Relaxed point defects in HgCd35Te28Se8 (P-4m2)

Each is one defect in a periodic cell, named by the atoms that it adds and removes. Nearby atoms may have rearranged, and its site needn't be the most stable one. Unless it was free, the lattice is the bulk crystal's, which may come from another functional.

One interstitial Ag atom (AgCd35HgSe8Te28), relaxed in r2SCAN+rVV10 with the lattice free:
73
Lattice="0 0 12.8296 13.6788 0 0 13.6788 13.6788 12.8296" pbc="T T T"
Cd 4.481 0 0.172
Cd 9.203 0 0.172
Cd 6.842 2.294 2.987
Cd 11.379 2.324 3.083
Cd 15.984 2.324 3.083
Te 6.842 0 4.64
Te 2.249 0 4.691
Te 11.435 0 4.691
Te 6.842 4.544 4.708
Te 11.422 4.535 4.847
Te 15.942 4.535 4.847
Cd 4.537 0 6.283
Cd 9.147 0 6.283
Cd 0.003 0 6.41
Cd 4.597 4.593 6.41
Cd 9.088 4.593 6.41
Cd 13.682 4.534 6.538
Te 4.538 2.259 7.974
Te 9.146 2.259 7.974
Te 13.682 2.246 8.13
Te 9.137 6.839 8.113
Te 18.226 6.839 8.113
Te 13.682 6.839 8.181
Cd 6.842 2.042 9.523
Cd 2.327 2.302 9.738
Cd 11.357 2.302 9.738
Cd 6.842 6.839 9.705
Cd 11.387 6.839 9.834
Cd 15.976 6.839 9.834
Te 6.842 4.337 11.235
Se 11.407 4.548 11.215
Se 15.956 4.548 11.215
Se 11.407 9.13 11.215
Se 15.956 9.13 11.215
Te 20.521 9.341 11.235
Te 2.294 0 11.313
Te 11.39 0 11.313
Te 6.842 0 11.428
Cd 13.682 4.478 12.649
Cd 13.682 9.2 12.649
Ag 0.003 0 12.825
Cd 4.383 4.379 12.825
Cd 9.302 4.379 12.825
Hg 6.842 6.839 12.825
Cd 9.302 9.298 12.825
Cd 18.061 9.298 12.825
Te 13.682 6.839 14.222
Te 13.682 2.291 14.338
Te 13.682 11.387 14.338
Se 4.551 2.274 14.435
Se 9.133 2.274 14.435
Te 9.344 6.839 14.416
Te 18.019 6.839 14.416
Se 18.23 11.404 14.435
Se 22.812 11.404 14.435
Cd 20.521 11.384 15.816
Cd 6.842 6.839 15.946
Cd 11.379 11.354 15.913
Cd 15.984 11.354 15.913
Cd 11.639 6.839 16.128
Cd 15.724 6.839 16.128
Te 20.521 9.133 17.538
Te 11.422 9.143 17.677
Te 15.942 9.143 17.677
Cd 9.088 9.084 19.24
Cd 18.276 9.084 19.24
Cd 13.682 9.144 19.368
Te 18.217 11.418 20.803
Te 22.825 11.418 20.803
Te 13.682 11.432 20.96
Cd 20.521 11.636 22.352
Cd 16.006 11.376 22.567
Cd 25.036 11.376 22.567
